Relaxed structures: P21/c Pt5Se4(001) on P-3m1 TiSe2(0001)

4 cells of Pt5Se4(001) on 11 of TiSe2(0001), with [010] along [5-4-10]; the film is strained by +2.4% and −4.4% in the plane and +1.1% along its normal. The learned potential PET-MAD placed the film on the substrate, for up to three pairs of terminations. DFT then relaxed up to 6 Å on each side of the interface, with the rest of the substrate held and the rest of the film rigid, and the same atoms of each slab alone.

The interface (60 Pt, 92 Se and 22 Ti atoms), relaxed in r2SCAN+rVV10:
174
Lattice="-1.7731 9.2132 0 -12.4115 -3.0711 0 0 0 40.32" pbc="T T F"
Se -10.641 -2.047 7.055
Se -12.414 1.024 7.055
Se -8.868 1.023 7.055
Se -5.322 1.024 7.055
Se -1.775 1.023 7.055
Se -10.641 4.095 7.055
Se -7.095 4.095 7.055
Se -3.548 4.095 7.055
Se -8.868 7.166 7.055
Se -5.322 7.166 7.055
Se -1.775 7.166 7.055
Ti -10.647 -0.011 8.573
Ti -7.101 -0.011 8.573
Ti -3.554 -0.011 8.573
Ti -12.42 3.06 8.573
Ti -8.874 3.06 8.573
Ti -5.327 3.06 8.573
Ti -1.781 3.06 8.573
Ti -10.647 6.131 8.573
Ti -7.1 6.131 8.573
Ti -3.554 6.131 8.573
Ti -1.781 9.202 8.573
Se -12.415 -1.021 10.094
Se -8.868 -1.021 10.094
Se -5.322 -1.021 10.094
Se -10.642 2.05 10.094
Se -7.095 2.05 10.094
Se -3.549 2.05 10.094
Se -12.415 5.121 10.094
Se -8.868 5.121 10.094
Se -5.322 5.121 10.094
Se -1.776 5.121 10.094
Se -3.549 8.192 10.094
Se -8.872 1 12.992
Se -5.274 1.057 13.049
Se -10.674 4.094 13.041
Se -7.081 4.123 13.048
Se -8.881 7.148 13.049
Se -10.628 -2.074 13.054
Se -12.447 1.012 13.074
Se -1.775 1.031 13.074
Se -3.525 4.093 13.095
Se -1.792 7.138 13.059
Se -5.322 7.167 13.072
Ti -10.666 -0.014 14.522
Ti -7.076 0.017 14.49
Ti -8.89 3.043 14.481
Ti -3.537 0.01 14.565
Ti -12.442 3.055 14.594
Ti -5.339 3.108 14.563
Ti -1.793 3.057 14.628
Ti -10.65 6.124 14.574
Ti -3.565 6.146 14.591
Ti -7.11 6.179 14.58
Ti -1.767 9.183 14.558
Se -10.628 2.007 15.999
Se -7.098 2.063 15.984
Se -12.369 -1.064 16.06
Se -8.798 -0.966 16.097
Se -5.348 -1 16.057
Se -8.922 5.041 16.1
Se -12.41 5.093 16.079
Se -5.366 5.14 16.086
Se -3.54 8.2 16.109
Se -3.498 2.01 16.198
Se -1.818 5.12 16.189
Pt -8.441 -0.368 18.683
Pt -2.209 1.248 18.73
Pt -9.22 4.372 18.685
Pt -3.035 5.814 18.724
Se -6.866 1.475 18.919
Se -0.626 3.104 18.932
Se -7.656 6.218 18.93
Se -1.519 7.699 18.925
Se -10.028 -2.194 19.013
Se -3.743 -0.625 19.003
Se -10.815 2.528 19.024
Se -4.646 3.978 19.014
Pt -7.951 3.023 20.537
Pt -7.066 -1.583 20.57
Pt -11.486 -1.033 20.574
Pt -0.87 -0.035 20.555
Pt -5.256 0.487 20.561
Pt -9.714 1.013 20.581
Pt -3.52 2.557 20.614
Pt -12.368 3.583 20.57
Pt -1.733 4.556 20.588
Pt -6.153 5.11 20.571
Pt -10.604 5.625 20.594
Pt -4.379 7.144 20.585
Se -8.58 -0.481 22.159
Se -12.626 0.472 22.177
Se -2.357 1.059 22.17
Se -6.425 1.992 22.151
Se -9.436 4.13 22.153
Se -13.53 5.073 22.167
Se -3.251 5.656 22.176
Se -7.306 6.609 22.171
Pt -10.171 -2.315 22.483
Pt -3.942 -0.782 22.486
Pt -11.04 2.307 22.478
Pt -4.852 3.827 22.488
Pt -7.499 0.762 24.178
Pt -1.293 2.297 24.178
Pt -8.386 5.368 24.178
Pt -2.18 6.904 24.178
Se -11.531 -1.696 24.513
Se -5.325 -0.161 24.513
Se -12.418 2.91 24.513
Se -6.212 4.446 24.513
Se -9.66 1.684 24.601
Se -3.455 3.22 24.601
Se -10.547 6.291 24.601
Se -4.341 7.826 24.601
Pt -12.953 0.994 26.034
Pt -6.747 2.53 26.034
Pt -13.839 5.601 26.034
Pt -7.633 7.136 26.034
Pt -8.214 -1.044 26.081
Pt -10.567 -0.015 26.13
Pt -2.009 0.491 26.081
Pt -4.361 1.52 26.13
Pt -9.101 3.562 26.081
Pt -11.453 4.591 26.13
Pt -2.895 5.098 26.081
Pt -5.248 6.127 26.13
Se -7.657 0.827 27.56
Se -1.451 2.363 27.56
Se -8.543 5.434 27.56
Se -2.338 6.969 27.56
Se -11.106 -1.933 27.653
Se -4.9 -0.397 27.653
Se -11.992 2.674 27.653
Se -5.787 4.21 27.653
Pt -9.818 1.753 27.988
Pt -3.612 3.288 27.988
Pt -10.704 6.36 27.988
Pt -4.498 7.895 27.988
Pt -12.483 -1.32 29.69
Pt -6.277 0.215 29.69
Pt -13.37 3.286 29.69
Pt -7.164 4.822 29.69
Se -7.883 -1.612 29.996
Se -1.677 -0.077 29.996
Se -10.931 0.544 29.997
Se -4.725 2.079 29.997
Se -8.769 2.994 29.996
Se -2.564 4.53 29.996
Se -11.817 5.15 29.997
Se -5.611 6.686 29.997
Pt -11.171 -2.581 31.629
Pt -4.966 -1.046 31.629
Pt -9.408 -0.477 31.59
Pt -3.203 1.059 31.59
Pt -7.575 1.478 31.569
Pt -12.058 2.025 31.629
Pt -1.369 3.013 31.569
Pt -5.852 3.561 31.629
Pt -10.295 4.13 31.59
Pt -4.089 5.665 31.59
Pt -8.461 6.085 31.569
Pt -2.255 7.62 31.569
Se -12.673 -1.486 33.234
Se -6.467 0.049 33.234
Se -13.56 3.12 33.234
Se -7.354 4.656 33.234
Pt -8.053 -1.798 33.319
Pt -1.848 -0.263 33.319
Se -10.505 0.966 33.307
Se -4.3 2.502 33.307
Pt -8.94 2.808 33.319
Pt -2.734 4.344 33.319
Se -11.392 5.573 33.307
Se -5.186 7.108 33.307

The strained slab of P21/c Pt5Se4(001) alone (60 Pt and 48 Se atoms), relaxed in r2SCAN+rVV10:
108
Lattice="-1.7731 9.2132 0 -12.4115 -3.0711 0 0 0 28" pbc="T T F"
Pt -8.359 -0.303 6.741
Pt -2.153 1.233 6.741
Pt -9.246 4.304 6.741
Pt -3.04 5.839 6.741
Se -6.819 1.553 6.788
Se -0.613 3.088 6.788
Se -7.705 6.159 6.788
Se -1.499 7.695 6.788
Se -9.935 -2.138 6.881
Se -3.729 -0.603 6.881
Se -10.822 2.468 6.881
Se -4.616 4.004 6.881
Pt -7.02 -1.6 8.501
Pt -11.451 -1.041 8.464
Pt -0.814 -0.064 8.501
Pt -5.245 0.495 8.464
Pt -9.711 1.034 8.523
Pt -3.506 2.569 8.523
Pt -7.906 3.007 8.501
Pt -12.338 3.566 8.464
Pt -1.7 4.543 8.501
Pt -6.132 5.101 8.464
Pt -10.598 5.64 8.523
Pt -4.392 7.176 8.523
Se -8.544 -0.473 10.083
Se -12.589 0.45 10.076
Se -2.339 1.062 10.083
Se -6.383 1.985 10.076
Se -9.431 4.133 10.083
Se -13.475 5.056 10.076
Se -3.225 5.669 10.083
Se -7.269 6.592 10.076
Pt -10.149 -2.3 10.407
Pt -3.943 -0.764 10.407
Pt -11.035 2.307 10.407
Pt -4.83 3.842 10.407
Pt -7.49 0.767 12.097
Pt -1.284 2.302 12.097
Pt -8.377 5.373 12.097
Pt -2.171 6.909 12.097
Se -11.522 -1.691 12.431
Se -5.316 -0.156 12.431
Se -12.409 2.915 12.431
Se -6.203 4.451 12.431
Se -9.651 1.689 12.52
Se -3.446 3.225 12.52
Se -10.538 6.296 12.52
Se -4.332 7.831 12.52
Pt -8.205 -1.039 14
Pt -10.558 -0.01 14.049
Pt -2 0.496 14
Pt -12.944 0.999 13.952
Pt -4.352 1.525 14.049
Pt -6.738 2.535 13.952
Pt -9.092 3.567 14
Pt -11.444 4.596 14.049
Pt -2.886 5.103 14
Pt -13.83 5.606 13.952
Pt -5.239 6.132 14.049
Pt -7.625 7.141 13.952
Se -7.648 0.832 15.479
Se -1.442 2.368 15.479
Se -8.534 5.439 15.479
Se -2.329 6.974 15.479
Se -11.097 -1.927 15.572
Se -4.891 -0.392 15.572
Se -11.983 2.679 15.572
Se -5.777 4.215 15.572
Pt -9.809 1.758 15.907
Pt -3.603 3.294 15.907
Pt -10.695 6.365 15.907
Pt -4.489 7.9 15.907
Pt -12.474 -1.315 17.609
Pt -6.268 0.22 17.609
Pt -13.361 3.291 17.609
Pt -7.155 4.827 17.609
Se -7.874 -1.607 17.915
Se -1.668 -0.072 17.915
Se -10.922 0.549 17.916
Se -4.716 2.084 17.916
Se -8.76 2.999 17.915
Se -2.555 4.535 17.915
Se -11.808 5.155 17.916
Se -5.602 6.691 17.916
Pt -11.162 -2.576 19.548
Pt -4.957 -1.041 19.548
Pt -9.399 -0.471 19.509
Pt -3.194 1.064 19.509
Pt -7.566 1.483 19.487
Pt -12.049 2.03 19.548
Pt -1.36 3.018 19.487
Pt -5.843 3.566 19.548
Pt -10.286 4.135 19.509
Pt -4.08 5.671 19.509
Pt -8.452 6.09 19.487
Pt -2.246 7.625 19.487
Pt -8.044 -1.793 21.237
Se -12.664 -1.481 21.153
Pt -1.839 -0.257 21.237
Se -6.458 0.055 21.153
Se -10.496 0.971 21.226
Se -4.291 2.507 21.226
Pt -8.931 2.814 21.237
Se -13.551 3.126 21.153
Pt -2.725 4.349 21.237
Se -7.345 4.661 21.153
Se -11.383 5.578 21.226
Se -5.177 7.114 21.226
